Relaxed surfaces of Pd6Se (P4/mmm)

Miller indices refer to the conventional cell with roughly a = 4.0 Å, c = 7.0 Å. A slab's termination, or an adsorbate's site, needn't be the most stable one. Unless it was free, the lattice is the bulk crystal's, which may come from another functional.

A (001) slab (24 Pd and 4 Se atoms), relaxed in r2SCAN:
28
Lattice="5.5957 0 0 0 5.5957 0 0 0 28.5096" pbc="T T F"
Se 0 0 7.406
Pd 1.422 1.422 8.744
Pd 4.173 1.422 8.744
Pd 1.422 4.173 8.744
Pd 4.173 4.173 8.744
Pd 2.798 0 10.682
Pd 0 2.798 10.682
Pd 2.798 2.798 10.69
Pd 0 0 10.762
Pd 1.396 1.396 12.7
Pd 4.199 1.396 12.7
Pd 1.396 4.199 12.7
Pd 4.199 4.199 12.7
Se 2.798 2.798 14.239
Se 0 0 14.27
Pd 1.401 1.401 15.809
Pd 4.194 1.401 15.809
Pd 1.401 4.194 15.809
Pd 4.194 4.194 15.809
Pd 2.798 2.798 17.748
Pd 0 0 17.82
Pd 2.798 0 17.828
Pd 0 2.798 17.828
Pd 1.376 1.376 19.765
Pd 4.22 1.376 19.765
Pd 1.376 4.22 19.765
Pd 4.22 4.22 19.765
Se 2.798 2.798 21.103

A (112) slab (30 Pd and 5 Se atoms), relaxed in r2SCAN:
35
Lattice="5.5957 0 0 0 9.0516 0 0 0 23.3401" pbc="T T F"
Se 2.798 1.229 7.161
Pd 1.39 3.3 7.215
Pd 4.206 3.3 7.215
Pd 2.798 5.654 7.339
Pd 0 5.665 7.373
Pd 1.444 8.094 7.485
Pd 4.152 8.094 7.485
Pd 1.407 1.456 9.276
Pd 4.189 1.456 9.276
Se 0 8.445 9.437
Pd 0 3.878 9.517
Pd 2.798 3.898 9.557
Pd 1.384 6.322 9.662
Pd 4.212 6.322 9.662
Pd 1.401 8.761 11.481
Pd 4.195 8.761 11.481
Pd 0 2.133 11.67
Pd 2.798 2.133 11.67
Se 2.798 6.659 11.67
Pd 1.401 4.557 11.859
Pd 4.195 4.557 11.859
Pd 1.384 6.996 13.678
Pd 4.212 6.996 13.678
Pd 0 0.388 13.823
Pd 2.798 0.368 13.784
Se 0 4.873 13.903
Pd 1.407 2.811 14.064
Pd 4.189 2.811 14.064
Pd 1.444 5.224 15.855
Pd 4.152 5.224 15.855
Pd 0 7.653 15.967
Pd 2.798 7.664 16.001
Pd 1.39 0.966 16.125
Pd 4.206 0.966 16.125
Se 2.798 3.037 16.179

A (111) slab (48 Pd and 8 Se atoms), relaxed in r2SCAN:
56
Lattice="8.141 0 0 -3.8461 10.5097 0 0 0 24.695" pbc="T T F"
Se 3.053 1.136 7.185
Pd 0.826 1.778 7.988
Pd -0.227 4.429 8.008
Pd -1.133 6.968 8.007
Pd -2.049 9.706 8
Pd 6.273 2.285 8.539
Pd 5.284 4.93 8.547
Pd 3.415 10.163 8.518
Pd 4.362 7.562 8.557
Pd 4.563 0.17 8.873
Pd 3.575 2.81 8.909
Pd 2.623 5.474 8.998
Pd 1.715 8.025 8.968
Se 1.287 3.566 9.635
Se -0.527 8.621 9.603
Pd -0.148 1.476 10.543
Pd -1.095 4.048 10.579
Pd -2.06 6.709 10.584
Pd -3.001 9.286 10.555
Pd 5.244 1.92 11.04
Pd 2.38 9.824 11.046
Pd 4.322 4.545 11.092
Pd 3.352 7.181 11.078
Pd 2.548 2.441 11.544
Pd -0.329 10.285 11.514
Pd 1.598 5.064 11.607
Pd 0.641 7.667 11.58
Se 1.204 0.438 12.3
Se -0.755 5.685 12.395
Pd 6.992 1.059 13.088
Pd 4.102 8.966 13.115
Pd 6.042 3.682 13.151
Pd 5.073 6.347 13.181
Pd 4.268 1.578 13.603
Pd 2.363 6.808 13.649
Pd 1.391 9.452 13.617
Pd 3.346 4.203 13.655
Pd 1.544 2.075 14.116
Pd -0.396 7.346 14.14
Pd -1.338 9.924 14.11
Pd 0.596 4.647 14.152
Se -0.838 2.557 15.06
Se -2.87 8.011 15.092
Pd 5.967 0.648 15.697
Pd 3.029 8.608 15.727
Pd 5.014 3.313 15.786
Pd 4.027 5.952 15.822
Pd 3.305 1.193 16.148
Pd 0.382 9.07 16.138
Pd 2.317 3.838 16.156
Pd 1.329 6.47 16.177
Pd 0.676 1.694 16.687
Pd -0.377 4.345 16.707
Pd -1.349 6.926 16.695
Pd -2.265 9.664 16.688
Se 5.536 4.987 17.51

A (100) slab (24 Pd and 4 Se atoms), relaxed in r2SCAN with the first 14 atoms held:
28
Lattice="3.9567 0 0 0 7.1148 0 0 0 28.1286" pbc="T T F"
Pd 0 0 11.097
Pd 1.978 1.992 11.097
Se 0 3.557 11.097
Pd 1.978 5.123 11.097
Pd 1.978 0 13.075
Pd 0 1.992 13.075
Pd 0 5.123 13.075
Pd 0 0 15.053
Pd 1.978 1.992 15.053
Se 0 3.557 15.053
Pd 1.978 5.123 15.053
Pd 1.978 0 17.032
Pd 0 1.992 17.032
Pd 0 5.123 17.032
Se 0 3.557 7.102
Pd 1.978 2.028 7.19
Pd 1.978 5.086 7.19
Pd 0 0 7.265
Pd 1.978 0 9.136
Pd 0 2.021 9.121
Pd 0 5.094 9.121
Pd 0 0 18.91
Pd 1.978 2.04 18.992
Pd 1.978 5.075 18.992
Se 0 3.557 19.181
Pd 1.978 0 20.859
Pd 0 1.87 20.942
Pd 0 5.244 20.942

A (223) slab (54 Pd and 9 Se atoms), relaxed in r2SCAN with the first 21 atoms held:
63
Lattice="5.5957 0 0 2.7978 16.5206 0 0 0 24.7147" pbc="T T F"
Se 5.596 9.192 10.755
Pd 1.399 7.133 11.164
Pd 4.197 7.133 11.164
Pd 2.798 4.707 11.357
Pd 5.596 4.707 11.357
Pd 1.399 2.28 11.55
Pd 4.197 2.28 11.55
Se 5.596 0.221 11.96
Pd 4.197 14.683 12.369
Pd 6.995 14.683 12.369
Pd 2.798 12.256 12.562
Pd 5.596 12.256 12.562
Pd 4.197 9.83 12.755
Pd 6.995 9.83 12.755
Se 2.798 7.771 13.165
Pd 1.399 5.711 13.574
Pd 4.197 5.711 13.574
Pd 2.798 3.285 13.767
Pd 5.596 3.285 13.767
Pd 1.399 0.859 13.96
Pd 4.197 0.859 13.96
Se 5.596 2.962 7.216
Pd 1.381 0.985 7.645
Pd 4.214 0.985 7.645
Pd 2.798 15.098 7.812
Pd 5.596 15.123 7.845
Pd 4.211 12.745 7.989
Pd 6.981 12.745 7.989
Se 2.798 10.714 8.218
Pd 4.163 8.625 8.826
Pd 7.029 8.625 8.826
Pd 2.798 6.178 8.963
Pd 5.596 6.187 8.983
Pd 1.402 3.782 9.07
Pd 4.194 3.782 9.07
Se 2.798 1.722 9.556
Pd 4.217 16.117 10.019
Pd 6.975 16.117 10.019
Pd 2.798 13.679 10.215
Pd 5.596 13.655 10.181
Pd 4.188 11.216 10.303
Pd 7.004 11.216 10.303
Se 5.596 15.302 14.372
Pd 4.186 13.289 14.82
Pd 7.005 13.289 14.82
Pd 2.798 10.826 14.905
Pd 5.596 10.85 14.936
Pd 4.223 8.362 15.063
Pd 6.968 8.362 15.063
Se 5.596 6.105 15.71
Pd 1.441 4.196 16.023
Pd 4.155 4.196 16.023
Pd 2.798 1.798 16.127
Pd 5.596 1.839 16.171
Pd 4.161 15.896 16.305
Pd 7.03 15.896 16.305
Se 2.798 13.817 16.9
Pd 4.208 11.771 17.133
Pd 6.983 11.771 17.133
Pd 5.596 9.42 17.245
Pd 2.798 9.407 17.278
Pd 1.453 7.021 17.395
Pd 4.143 7.021 17.395

A (100) slab (48 Pd and 8 Se atoms), relaxed in r2SCAN:
56
Lattice="3.9567 0 0 0 14.2296 0 0 0 30.1069" pbc="T T F"
Pd 0 5.305 7.28
Pd 0 8.924 7.28
Pd 1.978 7.115 7.366
Se 0 3.452 8.935
Se 0 10.777 8.935
Pd 1.978 5.001 9.139
Pd 1.978 9.229 9.139
Pd 1.978 1.958 9.195
Pd 1.978 12.272 9.195
Pd 0 0 9.271
Pd 0 7.115 9.315
Pd 0 2.008 11.134
Pd 0 5.001 11.057
Pd 1.978 7.115 11.104
Pd 0 9.229 11.057
Pd 0 12.222 11.134
Pd 1.978 0 11.173
Pd 1.978 5.109 13.033
Pd 0 7.115 13.007
Pd 1.978 9.12 13.033
Pd 0 0 13.113
Pd 1.978 1.994 13.133
Se 0 3.538 13.083
Se 0 10.691 13.083
Pd 1.978 12.235 13.133
Pd 0 5.141 15.019
Pd 1.978 7.115 14.996
Pd 0 9.088 15.019
Pd 1.978 0 15.111
Pd 0 1.974 15.088
Pd 0 12.256 15.088
Se 0 3.577 17.024
Pd 1.978 5.12 16.974
Pd 0 7.115 16.994
Pd 1.978 9.109 16.974
Se 0 10.653 17.024
Pd 0 0 17.099
Pd 1.978 2.006 17.074
Pd 1.978 12.224 17.074
Pd 1.978 7.115 18.934
Pd 1.978 0 19.003
Pd 0 2.114 19.05
Pd 0 5.107 18.973
Pd 0 9.123 18.973
Pd 0 12.115 19.05
Pd 0 0 20.792
Pd 0 7.115 20.836
Pd 1.978 5.157 20.912
Pd 1.978 9.073 20.912
Pd 1.978 2.114 20.968
Pd 1.978 12.116 20.968
Se 0 3.663 21.172
Se 0 10.567 21.172
Pd 1.978 0 22.741
Pd 0 1.81 22.827
Pd 0 12.42 22.827

A (213) slab (96 Pd and 16 Se atoms), relaxed in r2SCAN:
112
Lattice="9.0516 0 0 3.4592 17.3536 0 0 0 25.6259" pbc="T T F"
Pd 12.404 17.137 7.393
Pd 5.712 15.852 7.513
Pd 3.876 7.206 7.562
Se 5.97 5.903 7.744
Se 7.824 14.578 7.769
Pd 1.568 5.856 7.951
Pd 3.39 14.525 8.009
Pd 10 15.901 7.953
Pd 3.955 4.526 8.161
Pd 8.138 7.065 8.195
Pd 5.781 13.188 8.206
Pd 8.219 4.446 8.284
Pd 10.019 13.261 8.399
Pd 1.616 3.2 8.622
Pd 3.423 11.91 8.699
Pd 4.019 1.896 8.809
Pd 5.813 10.567 8.861
Se 6.089 0.644 9.111
Pd 8.267 1.801 9.095
Se 7.918 9.306 9.121
Pd 10.058 10.58 9.176
Pd 1.697 0.543 9.261
Pd 3.439 9.263 9.285
Pd 7.556 16.516 9.433
Pd 5.782 7.856 9.452
Pd 10.153 7.941 9.715
Pd 11.793 16.553 9.903
Pd 5.832 5.14 10.127
Pd 3.392 6.504 10.107
Pd 5.163 15.18 10.117
Pd 7.619 13.823 10.171
Pd 9.981 5.188 10.499
Se 7.908 3.792 10.599
Pd 11.777 13.821 10.594
Pd 3.397 3.797 10.716
Se 9.675 12.498 10.685
Pd 5.187 12.475 10.781
Pd 5.825 2.452 10.865
Pd 7.613 11.122 10.901
Pd 0.984 2.477 11.169
Pd 2.759 11.154 11.267
Pd 3.426 1.075 11.435
Pd 7.604 8.42 11.5
Pd 5.169 9.764 11.482
Pd 9.342 17.101 11.498
Pd 2.755 8.449 11.945
Se 9.681 7.122 12.046
Pd 4.524 17.124 11.962
Pd 5.187 7.073 12.11
Pd 6.944 15.754 12.129
Se 11.434 15.765 12.149
Pd 7.605 5.698 12.231
Pd 9.358 14.399 12.309
Pd 2.711 5.752 12.628
Pd 4.494 14.441 12.682
Pd 5.165 4.38 12.79
Pd 6.942 13.054 12.836
Pd 7.613 2.993 12.944
Pd 9.396 11.682 12.998
Pd 2.749 3.035 13.317
Pd 4.502 11.736 13.395
Se 0.673 1.669 13.477
Pd 5.163 1.68 13.497
Pd 6.921 10.361 13.516
Se 2.426 10.312 13.58
Pd 7.583 0.31 13.663
Pd 9.352 8.985 13.681
Pd 2.766 0.333 14.128
Pd 6.939 7.67 14.144
Pd 4.503 9.014 14.126
Pd 8.681 16.359 14.191
Pd 9.349 6.28 14.359
Pd 11.123 14.957 14.457
Pd 4.494 6.312 14.725
Pd 6.92 4.959 14.845
Pd 6.282 14.982 14.761
Se 2.432 4.936 14.941
Pd 8.71 13.637 14.91
Pd 9.382 3.613 15.032
Se 4.199 13.642 15.027
Pd 11.178 12.246 15.127
Pd 6.944 2.254 15.509
Pd 4.489 3.611 15.455
Pd 8.715 10.93 15.519
Pd 6.275 12.294 15.499
Pd 0.314 0.882 15.723
Pd 1.954 9.493 15.911
Pd 4.551 0.918 16.193
Pd 6.325 9.578 16.174
Pd 8.668 8.172 16.341
Pd 10.41 16.891 16.365
Pd 2.049 6.855 16.45
Se 4.189 8.128 16.505
Pd 3.84 15.633 16.531
Se 6.018 16.79 16.515
Pd 6.294 6.867 16.764
Pd 8.089 15.538 16.817
Pd 8.684 5.524 16.927
Pd 10.491 14.234 17.004
Pd 2.089 4.173 17.227
Pd 3.889 12.988 17.341
Pd 6.326 4.246 17.42
Pd 3.97 10.369 17.431
Pd 8.152 12.908 17.465
Pd 8.717 2.909 17.617
Pd 2.107 1.533 17.673
Pd 10.539 11.578 17.675
Se 4.283 2.856 17.857
Se 6.137 11.531 17.882
Pd 6.395 1.583 18.113
Pd 8.231 10.228 18.064
Pd 8.755 0.297 18.233

A (212) slab (84 Pd and 14 Se atoms), relaxed in r2SCAN:
98
Lattice="10.6416 0 0 1.1279 13.2134 0 0 0 25.3703" pbc="T T F"
Se 5.352 0.04 7.173
Pd 0.24 0.013 7.407
Pd 4.095 13.038 7.617
Pd 9.548 2.278 7.92
Pd 4.927 8.798 8.006
Pd 10.319 9.004 7.978
Pd 4.379 2.127 8.074
Pd 1.652 2.201 8.063
Pd 7.625 8.876 8.109
Se 8.443 4.406 8.412
Se 3.662 10.809 8.509
Pd 6.202 11.209 8.51
Pd 0.394 4.453 8.64
Pd 9.445 6.628 8.627
Pd 3.059 4.425 8.8
Pd 8.956 11.162 8.827
Pd 5.927 4.385 8.934
Pd 1.212 11.027 8.973
Pd 6.484 0.271 9.326
Pd 1.589 6.763 9.365
Pd 4.36 6.657 9.525
Pd 9.235 0.119 9.557
Pd 7.032 6.697 9.671
Pd 1.386 0.005 9.803
Pd 7.9 2.521 10.136
Se 11.316 8.883 10.153
Pd 3.149 9.005 10.189
Se 5.434 2.376 10.262
Pd 10.698 2.355 10.426
Pd 5.977 9.041 10.446
Pd 2.919 2.258 10.531
Pd 8.832 8.823 10.521
Pd 4.548 11.34 10.839
Pd 9.311 4.757 10.871
Pd 7.413 11.248 11.092
Pd 4.296 4.491 11.225
Pd 1.494 4.622 11.152
Pd 10.238 11.088 11.256
Pd 4.921 0.369 11.717
Pd 10.757 6.966 11.784
Se 2.435 0.239 11.921
Pd 7.727 0.274 11.88
Se 8.234 6.82 11.866
Pd 2.941 6.853 11.971
Pd 10.511 0.147 12.108
Pd 5.71 6.764 12.082
Pd 6.362 2.629 12.529
Pd 1.563 9.235 12.507
Pd 9.17 2.495 12.685
Pd 4.414 9.102 12.685
Pd 1.338 2.362 12.841
Pd 7.265 8.968 12.864
Pd 7.829 4.844 13.262
Pd 3.118 11.44 13.288
Se 5.264 4.751 13.449
Pd 5.886 11.351 13.4
Pd 10.614 4.716 13.491
Se 11.235 11.384 13.504
Pd 8.712 11.237 13.587
Pd 2.779 4.622 13.653
Pd 3.403 0.499 14.145
Pd 9.23 7.116 14.115
Pd 6.205 0.369 14.219
Pd 1.414 6.956 14.278
Pd 9.029 0.233 14.499
Pd 4.279 6.864 14.532
Pd 4.78 2.733 14.839
Pd 10.637 9.38 14.849
Pd 7.643 2.635 14.944
Pd 2.85 9.163 14.924
Se 2.266 2.615 15.109
Pd 10.44 2.47 15.234
Pd 5.678 9.199 15.181
Se 8.152 9.321 15.217
Pd 6.313 4.986 15.567
Pd 1.795 11.507 15.699
Pd 9.106 4.872 15.813
Pd 4.467 11.547 15.845
Pd 1.215 4.72 16.044
Pd 7.238 11.441 16.005
Pd 1.772 0.605 16.437
Pd 7.615 7.177 16.397
Pd 10.513 7.042 16.543
Pd 4.64 0.566 16.57
Pd 7.306 0.537 16.73
Pd 10.024 11.576 16.743
Pd 2.625 6.995 16.861
Se 5.165 7.394 16.861
Se 9.898 0.585 16.959
Pd 6.047 2.79 17.307
Pd 3.32 2.863 17.296
Pd 1.202 9.328 17.261
Pd 9.149 9.2 17.392
Pd 3.901 9.406 17.364
Pd 8.792 2.713 17.451
Pd 4.732 5.166 17.753
Pd 7.459 4.978 17.963
Se 2.348 4.95 18.197

A (101) slab (48 Pd and 8 Se atoms), relaxed in r2SCAN:
56
Lattice="3.9567 0 0 0 16.282 0 0 0 28.1119" pbc="T T F"
Pd 0 0.28 7.344
Pd 0 13.95 7.889
Pd 0 5.674 8.107
Pd 1.978 1.921 8.224
Se 0 11.584 8.451
Se 0 3.304 8.743
Pd 1.978 15.527 8.88
Pd 1.978 7.244 8.993
Pd 1.978 10.18 9.026
Pd 1.978 12.895 9.492
Pd 1.978 4.536 9.676
Pd 0 0.944 9.945
Pd 0 8.756 9.913
Pd 0 14.484 10.607
Pd 0 6.192 10.787
Pd 0 11.653 11.071
Pd 0 3.512 11.353
Pd 1.978 16.168 11.632
Pd 1.978 7.954 11.723
Pd 1.978 13.391 12.222
Se 0 9.398 12.251
Se 0 1.226 12.382
Pd 1.978 5.242 12.439
Pd 1.978 10.743 12.962
Pd 1.978 2.582 13.15
Pd 0 15.119 13.259
Pd 0 7.011 13.42
Pd 0 12.437 13.946
Pd 0 4.294 14.166
Pd 0 9.72 14.692
Pd 0 1.612 14.852
Pd 1.978 14.148 14.962
Pd 1.978 5.988 15.15
Pd 1.978 11.489 15.673
Se 0 15.505 15.729
Pd 1.978 3.339 15.89
Se 0 7.333 15.861
Pd 1.978 8.777 16.388
Pd 1.978 0.563 16.48
Pd 0 13.218 16.759
Pd 0 5.078 17.041
Pd 0 10.539 17.325
Pd 0 2.247 17.505
Pd 0 7.975 18.199
Pd 0 15.786 18.167
Pd 1.978 12.195 18.436
Pd 1.978 3.836 18.62
Pd 1.978 6.551 19.086
Pd 1.978 9.487 19.119
Pd 1.978 1.203 19.232
Se 0 13.427 19.369
Se 0 5.147 19.661
Pd 1.978 14.81 19.888
Pd 0 11.057 20.005
Pd 0 2.781 20.223
Pd 0 0.169 20.768

A (301) slab (96 Pd and 16 Se atoms), relaxed in r2SCAN:
112
Lattice="3.9567 0 0 0 43.416 0 0 0 24.6545" pbc="T T F"
Pd 0 0.286 7.337
Pd 1.978 2.136 7.63
Pd 1.978 23.926 7.648
Pd 0 34.389 7.614
Pd 0 12.66 7.746
Se 0 25.328 7.716
Se 0 3.624 7.776
Pd 1.978 26.82 8.049
Pd 1.978 5.084 8.136
Pd 1.978 36.128 8.096
Pd 1.978 14.375 8.243
Pd 0 16.102 8.321
Pd 0 37.894 8.265
Pd 0 28.726 8.474
Pd 0 6.995 8.574
Pd 0 19.823 8.622
Pd 0 41.388 8.691
Pd 1.978 30.686 8.774
Se 0 32.204 8.79
Pd 1.978 8.946 8.879
Se 0 10.456 8.879
Pd 1.978 21.581 9.034
Pd 1.978 43.23 9.132
Pd 1.978 33.683 9.339
Pd 0 23.413 9.421
Pd 1.978 11.93 9.46
Pd 0 1.775 9.567
Se 0 17.798 9.962
Pd 0 26.41 9.974
Pd 0 35.768 9.986
Pd 0 4.679 10.063
Pd 0 14.061 10.117
Se 0 39.428 10.095
Pd 1.978 28.362 10.343
Pd 1.978 37.862 10.315
Pd 1.978 6.627 10.443
Pd 1.978 16.21 10.432
Pd 1.978 19.225 10.475
Pd 1.978 40.888 10.582
Pd 0 30.33 10.669
Pd 0 8.597 10.777
Pd 0 21.15 11.03
Pd 0 42.83 11.099
Pd 0 33.286 11.183
Pd 0 11.552 11.285
Pd 1.978 23.063 11.425
Pd 1.978 1.319 11.541
Se 0 24.555 11.68
Pd 1.978 35.338 11.71
Se 0 2.829 11.782
Pd 1.978 13.623 11.804
Pd 1.978 26.057 11.93
Pd 1.978 4.326 12.026
Pd 0 37.389 12.219
Pd 0 15.696 12.332
Pd 0 18.561 12.323
Pd 0 27.997 12.277
Pd 0 6.26 12.378
Pd 0 40.284 12.436
Pd 1.978 29.93 12.628
Pd 1.978 8.2 12.725
Pd 1.978 20.634 12.85
Se 0 31.428 12.873
Pd 1.978 42.335 12.945
Se 0 9.702 12.975
Pd 1.978 32.937 13.113
Pd 1.978 11.194 13.229
Pd 0 22.705 13.369
Pd 0 0.971 13.471
Pd 0 13.106 13.624
Pd 0 34.843 13.556
Pd 0 25.66 13.877
Pd 0 3.927 13.986
Pd 1.978 36.785 14.073
Pd 1.978 15.032 14.18
Pd 1.978 18.047 14.223
Pd 1.978 27.63 14.211
Pd 1.978 5.895 14.312
Pd 1.978 39.811 14.339
Pd 0 20.196 14.537
Pd 0 29.578 14.592
Se 0 38.244 14.56
Pd 0 7.847 14.68
Se 0 16.459 14.692
Pd 0 41.905 14.668
Pd 0 32.482 15.087
Pd 0 10.843 15.234
Pd 1.978 22.327 15.195
Pd 1.978 0.574 15.315
Pd 1.978 34.442 15.522
Pd 1.978 12.676 15.621
Se 0 23.801 15.775
Pd 1.978 25.31 15.776
Se 0 2.053 15.865
Pd 1.978 3.571 15.881
Pd 0 14.434 16.033
Pd 0 36.285 15.964
Pd 0 27.261 16.081
Pd 0 5.531 16.18
Pd 0 18.154 16.333
Pd 1.978 19.882 16.412
Pd 0 39.779 16.389
Pd 1.978 29.173 16.519
Pd 1.978 7.437 16.606
Pd 1.978 41.545 16.558
Se 0 8.929 16.938
Pd 0 21.597 16.909
Se 0 30.633 16.878
Pd 1.978 10.331 17.006
Pd 1.978 32.12 17.024
Pd 0 43.283 17.04
Pd 0 33.971 17.318

A (312) slab (54 Pd and 9 Se atoms), relaxed in r2SCAN:
63
Lattice="9.0516 0 0 2.1332 10.4256 0 0 0 23.8642" pbc="T T F"
Se 2.909 4.69 7.201
Pd 2.427 2.264 7.313
Pd 7.923 7.406 7.29
Pd 6.616 2.214 7.379
Pd 7.388 4.781 7.425
Pd 3.848 9.982 7.412
Pd 3.116 7.201 7.609
Pd 9.862 5.613 8.158
Se 10.029 8.198 8.2
Pd 4.086 0.42 8.331
Pd 4.948 5.385 8.407
Pd 5.561 8.137 8.42
Pd 8.328 0.218 8.466
Pd 9.072 2.942 8.454
Se 6.145 1.086 9.399
Pd 2.467 3.85 9.504
Pd 7.977 9.042 9.474
Pd 1.722 1.115 9.642
Pd 7.286 6.298 9.682
Pd 3.106 8.87 9.742
Pd 6.581 3.569 9.779
Pd 9.784 7.251 10.541
Pd 4.168 1.999 10.709
Pd 9.057 4.512 10.716
Pd 8.338 1.742 10.827
Se 4.529 4.487 10.804
Pd 5.575 9.671 10.836
Pd 4.869 6.963 10.867
Pd 5.914 0.162 11.778
Pd 2.41 5.379 11.78
Pd 1.73 2.649 11.932
Se 2.796 7.862 11.932
Pd 7.322 7.862 11.932
Pd 6.596 5.137 12.087
Pd 3.182 10.345 12.084
Pd 4.173 3.556 13.037
Pd 9.069 6.054 13.029
Pd 9.775 8.761 12.997
Pd 3.454 0.786 13.148
Se 7.982 0.812 13.06
Pd 8.343 3.3 13.155
Pd 4.86 8.473 13.323
Pd 5.93 1.73 14.085
Pd 2.487 6.855 14.122
Pd 1.737 4.184 14.222
Pd 7.358 9.427 14.182
Pd 0.993 1.449 14.36
Pd 6.667 6.683 14.39
Se 6.365 4.213 14.465
Pd 3.439 2.357 15.41
Pd 4.183 5.081 15.398
Pd 9.083 7.588 15.444
Pd 8.424 4.879 15.533
Pd 9.696 10.34 15.457
Se 4.615 7.527 15.665
Pd 4.782 10.112 15.706
Pd 2.476 8.523 16.256
Pd 5.123 0.518 16.439
Pd 5.895 3.085 16.485
Pd 1.744 5.743 16.452
Pd 1.032 3.034 16.552
Pd 6.721 8.318 16.574
Se 0.55 0.609 16.664

A (111) slab (24 Pd and 4 Se atoms), relaxed in r2SCAN with the first 11 atoms held:
28
Lattice="5.5957 0 0 2.7978 7.6451 0 0 0 23.9661" pbc="T T F"
Pd 1.399 0.318 10.473
Pd 4.197 0.318 10.473
Pd 2.798 5.597 11.046
Pd 5.596 5.597 11.046
Pd 1.399 3.232 11.619
Pd 4.197 3.232 11.619
Se 5.596 1.263 12.347
Pd 4.197 6.939 13.076
Pd 6.995 6.939 13.076
Pd 2.798 4.573 13.649
Pd 5.596 4.573 13.649
Se 5.596 3.253 7.205
Pd 1.384 1.368 7.943
Pd 4.211 1.368 7.943
Pd 2.798 6.648 8.458
Pd 5.596 6.668 8.48
Pd 4.195 4.304 8.941
Pd 6.997 4.304 8.941
Se 2.798 2.351 9.731
Pd 1.423 2.145 14.138
Pd 4.173 2.145 14.138
Se 2.798 0.045 15.108
Pd 4.153 5.859 15.734
Pd 7.038 5.859 15.734
Pd 2.798 3.514 16.141
Pd 5.596 3.527 16.171
Pd 1.345 1.175 16.655
Pd 4.25 1.175 16.655
